Relaxed structures from a DFT study of interstitial H in amorphous In-Zn oxide (In:Zn = 5:1)

They can include metastable forms and reference structures, such as a clean host or a free molecule. Learned potentials proposed many of the starting structures, and made any amorphous part.

A periodic cell (HIn60O102Zn12, charge -1), relaxed in HSE06:
175
Lattice="13.2382 0 0 0 13.2382 0 0 0 13.2382" pbc="T T T"
In 9.252 4.864 0.004
In 9.965 10.306 0.025
O 7.373 2.008 0.118
In 11.157 1.684 0.214
O 3.567 11.686 0.245
In 13.073 12.203 0.158
Zn 7.162 8.202 0.271
Zn 7.894 0.055 0.5
O 5.908 6.682 0.539
In 5.37 1.897 0.641
O 12.416 8.441 0.635
O 2.045 8.362 0.719
In 5.471 11.071 0.869
O 10.441 6.222 1.002
In 3.988 7.534 0.961
O 11.28 11.476 1.046
O 10.341 3.387 1.075
In 2.293 10.305 1.12
O 5.958 13.098 1.077
O 1.392 3.364 1.218
In 3.355 4.208 1.421
O 9.468 0.73 1.466
O 12.411 0.767 1.597
In 0.703 7.091 1.585
O 7.891 4.639 1.726
O 2.676 6.061 1.705
O 4.35 9.544 1.698
In 1.288 1.408 1.769
O 0.592 11.17 1.878
O 3.752 2.212 1.967
O 9.957 9.392 2.019
O 7.732 7.799 2.091
In 8.437 2.61 2.176
In 12.102 9.754 2.265
O 7.156 11.239 2.308
Zn 9.68 7.381 2.395
O 13.079 5.483 2.471
In 11.217 4.57 2.566
In 6.537 6.018 2.557
In 10.937 12.872 2.623
O 6.546 1.909 2.849
In 8.051 9.623 3.145
O 4.724 4.679 3.217
O 4.908 7.361 3.157
In 6.179 13.004 3.259
O 1.488 0.387 3.48
O 13.024 8.207 3.487
O 2.305 9.998 3.562
O 12.495 3.199 3.713
O 9.726 3.376 3.736
In 4.682 2.688 3.816
O 10.414 6.094 3.781
In 4.454 9.402 3.794
O 11.962 11.333 3.75
In 0.92 11.615 3.97
In 0.743 4.579 4.118
O 4.853 11.422 4.226
O 10.116 0.507 4.268
O 8.985 8.27 4.399
O 4.663 0.753 4.519
In 3.913 6.223 4.533
O 1.858 6.375 4.643
O 2.276 3.211 4.741
O 7.089 5.831 4.731
Zn 11.837 7.074 4.746
O 6.496 9.334 4.674
In 11.145 2.182 4.877
In 1.392 8.595 4.873
In 9.043 4.936 4.977
H 9.755 8.434 5.009
O 7.21 12.92 5.108
In 1.393 1.297 5.376
Zn 7.337 7.693 5.399
O 3.55 8.377 5.438
Zn 3.659 12.491 5.386
In 11.329 10.483 5.641
In 9.213 12.371 5.604
O 12.855 5.625 5.713
O 0.252 10.225 5.663
O 12.653 1 5.793
O 1.812 12.395 5.772
O 5.134 3.064 5.915
O 11.01 8.443 5.924
In 6.193 11.045 5.907
O 8.024 3.33 5.96
In 5.891 1.059 6.241
Zn 6.489 4.461 6.239
O 3.709 5.56 6.594
O 9.962 5.529 6.728
In 3.227 3.468 6.813
In 1.527 6.053 6.816
O 10.936 2.818 6.914
O 4.959 12.489 6.935
O 2.795 1.471 6.978
O 7.939 11.182 7.118
O 7.937 7.849 7.181
O 1.416 8.068 7.151
O 9.552 0.48 7.296
O 1.191 4.081 7.329
In 11.815 4.723 7.294
In 0.724 11.359 7.402
O 11.712 11.658 7.421
In 3.476 8.868 7.465
O 5.393 9.832 7.542
In 11.738 0.636 7.637
In 8.865 2.519 7.606
In 9.963 7.457 7.558
O 6.984 1.274 7.947
O 6.527 5.135 8.005
O 2.6 10.686 8.236
O 11.891 6.792 8.303
In 7.455 9.475 8.297
O 0.443 0.005 8.396
In 8.072 12.745 8.6
In 4.69 5.66 8.721
In 2.4 0.643 8.823
O 9.793 9.208 8.847
O 4.031 7.585 8.947
In 4.667 11.426 8.874
O 3.526 3.937 9.035
In 0.211 7.956 8.993
O 13.222 10.095 9.085
O 12.282 4.231 9.321
In 11.219 10.689 9.285
In 1.264 4.084 9.435
O 1.387 6.182 9.369
O 8.934 3.44 9.493
O 4.264 0.131 9.609
Zn 5.874 1.193 9.633
O 11.416 1.228 9.636
O 9.363 6.556 9.625
O 6.695 11.439 9.58
In 7.716 5.325 9.703
O 9.603 11.856 9.719
O 1.574 2.108 10.09
Zn 11.298 5.91 10.07
O 7.04 8.796 10.205
O 5.879 2.938 10.437
O 7.793 0.656 10.452
In 10.912 3.135 10.507
O 5.84 6.117 10.504
O 4.002 10.191 10.505
In 1.885 10.441 10.467
O 1.742 12.601 10.56
In 0.008 0.836 10.729
In 5.02 8.292 10.691
In 9.775 8.3 10.742
O 1.13 8.489 10.823
In 3.925 3.237 11.127
O 11.696 7.535 11.108
In 9.817 0.002 11.152
In 7.742 2.572 11.348
In 7.399 10.574 11.321
In 1.966 6.675 11.422
O 11.08 10.093 11.434
O 2.165 4.447 11.473
O 10.788 4.879 11.725
O 7.762 4.687 11.827
O 9.768 1.961 11.88
O 12.557 2.584 12.006
O 11.79 13.168 12.018
O 3.81 7.289 12.058
Zn 12.839 9.171 12.055
In 3 13.075 12.126
O 4.151 1.468 12.211
Zn 5.902 5.379 12.329
O 8.7 8.876 12.411
O 0.897 10.688 12.397
O 8.618 11.87 12.526
In 0.528 4.031 12.748
O 6.14 9.728 12.717
O 0.389 6.073 12.81
Zn 11.708 6.696 12.871
O 1.298 0.484 13.146
O 4.717 3.974 13.06

A periodic cell (In60O102Zn12), relaxed in r2SCAN:
174
Lattice="13.2382 0 0 0 13.2382 0 0 0 13.2382" pbc="T T T"
In 10.016 10.216 0.03
O 3.62 11.677 0.065
O 7.401 2.004 0.173
In 13.077 12.205 0.212
In 11.128 1.629 0.283
Zn 7.246 8.231 0.399
O 2.034 8.308 0.549
Zn 7.894 0.008 0.56
O 5.985 6.735 0.579
O 12.363 8.474 0.551
In 5.376 1.924 0.688
In 2.301 10.281 0.838
In 5.494 11.055 0.817
O 10.499 6.178 0.963
In 3.997 7.521 0.965
O 5.93 13.105 1.049
O 10.301 3.356 1.085
O 11.276 11.419 1.088
O 1.335 3.407 1.264
In 3.321 4.235 1.417
In 0.672 7.115 1.538
O 9.454 0.682 1.554
O 12.434 0.687 1.631
O 4.299 9.56 1.634
In 1.36 1.401 1.714
O 7.922 4.669 1.766
O 2.638 6.092 1.754
O 0.684 11.095 1.832
O 3.662 2.2 1.943
O 10.023 9.305 2.12
In 8.4 2.605 2.185
Zn 9.693 7.362 2.235
O 7.78 7.859 2.315
In 12.155 9.736 2.256
O 7.131 11.24 2.282
O 13.015 5.537 2.475
In 11.168 4.593 2.559
In 6.543 6.023 2.579
In 10.914 12.789 2.706
O 6.458 1.936 2.832
O 4.905 7.366 3.133
O 4.707 4.677 3.215
In 6.133 13.006 3.24
In 8.228 9.784 3.266
O 1.558 0.348 3.428
O 13.042 8.181 3.449
O 12.498 3.189 3.628
O 2.349 9.916 3.631
In 4.533 2.68 3.839
O 9.729 3.365 3.751
O 10.256 6.171 3.751
In 4.467 9.386 3.753
O 12.085 11.33 3.758
In 1.008 11.564 3.917
In 0.758 4.564 4.045
O 4.882 11.378 4.246
O 10.168 0.478 4.378
O 4.585 0.725 4.518
In 3.93 6.213 4.561
O 9.475 10.834 4.594
O 2.313 3.195 4.713
O 1.862 6.345 4.657
Zn 11.811 7.029 4.657
O 6.636 9.32 4.668
O 7.027 5.846 4.766
In 11.194 2.199 4.862
In 1.418 8.519 4.879
In 8.99 4.91 4.973
O 7.128 12.99 5.117
In 1.433 1.254 5.328
Zn 3.661 12.428 5.391
Zn 7.078 7.643 5.454
O 3.676 8.299 5.454
In 11.347 10.284 5.496
O 12.818 5.575 5.639
O 0.257 10.128 5.648
In 9.101 12.545 5.7
O 12.694 1.031 5.781
O 10.932 8.311 5.811
O 1.819 12.347 5.75
O 5.075 3.07 5.923
O 7.946 3.28 5.918
In 6.219 11.039 5.914
In 5.811 1.078 6.262
Zn 6.434 4.428 6.26
O 3.686 5.552 6.644
O 9.901 5.407 6.757
In 1.478 6.026 6.827
O 10.931 2.767 6.929
In 3.19 3.46 6.863
O 2.812 1.436 6.974
O 4.935 12.468 6.959
O 7.932 7.876 7.079
O 1.436 8.053 7.147
O 7.974 11.267 7.115
O 11.44 11.624 7.185
O 1.132 4.045 7.339
In 11.832 4.671 7.271
In 0.696 11.282 7.328
O 9.506 0.532 7.397
In 9.951 7.395 7.463
In 3.505 8.822 7.473
O 5.442 9.802 7.531
In 11.726 0.64 7.615
In 8.833 2.58 7.604
O 6.901 1.318 7.99
O 6.519 5.146 7.997
O 11.891 6.724 8.218
O 2.589 10.651 8.236
In 7.533 9.501 8.273
O 0.375 13.121 8.291
In 4.676 5.676 8.743
O 9.768 9.162 8.745
In 7.99 12.804 8.652
In 2.308 0.594 8.785
In 4.639 11.411 8.866
O 4.063 7.613 9.018
In 0.147 7.936 8.985
O 13.119 10.087 8.983
O 3.502 3.942 9.066
In 11.123 10.699 9.152
O 12.26 4.197 9.33
O 1.378 6.181 9.369
O 8.921 3.406 9.525
In 1.233 4.08 9.472
O 6.648 11.415 9.547
O 9.357 6.524 9.56
O 4.192 0.115 9.696
O 11.416 1.139 9.677
Zn 5.78 1.226 9.668
In 7.715 5.284 9.711
O 9.472 11.777 9.76
Zn 11.261 5.885 10.013
O 1.51 2.075 10.057
O 7.246 8.819 10.233
O 5.888 2.986 10.428
In 1.887 10.436 10.413
O 7.712 0.603 10.537
In 10.912 3.092 10.528
O 5.891 6.162 10.514
O 4.026 10.177 10.521
O 1.683 12.581 10.503
In 5.127 8.314 10.748
In 9.672 8.287 10.694
O 1.109 8.514 10.781
In 0.008 0.828 10.864
O 11.679 7.547 10.989
In 3.943 3.31 11.163
In 9.83 13.2 11.161
In 7.446 10.665 11.294
In 7.727 2.543 11.383
In 1.983 6.72 11.434
O 11.014 10.088 11.358
O 2.145 4.453 11.509
O 10.793 4.884 11.707
O 7.741 4.671 11.843
O 9.755 1.927 11.904
Zn 12.775 9.196 11.96
In 3.071 13.114 11.971
O 12.524 2.57 12.059
O 3.883 7.226 12.063
O 11.752 13.14 12.095
O 4.166 1.537 12.231
O 0.861 10.693 12.344
Zn 5.918 5.444 12.351
O 8.833 8.659 12.577
O 8.651 11.835 12.585
O 6.218 9.686 12.678
In 0.47 4.063 12.774
O 0.36 6.109 12.781
Zn 11.681 6.717 12.768
O 1.311 0.491 13.046
O 4.747 4.037 13.103
In 9.253 4.845 13.223
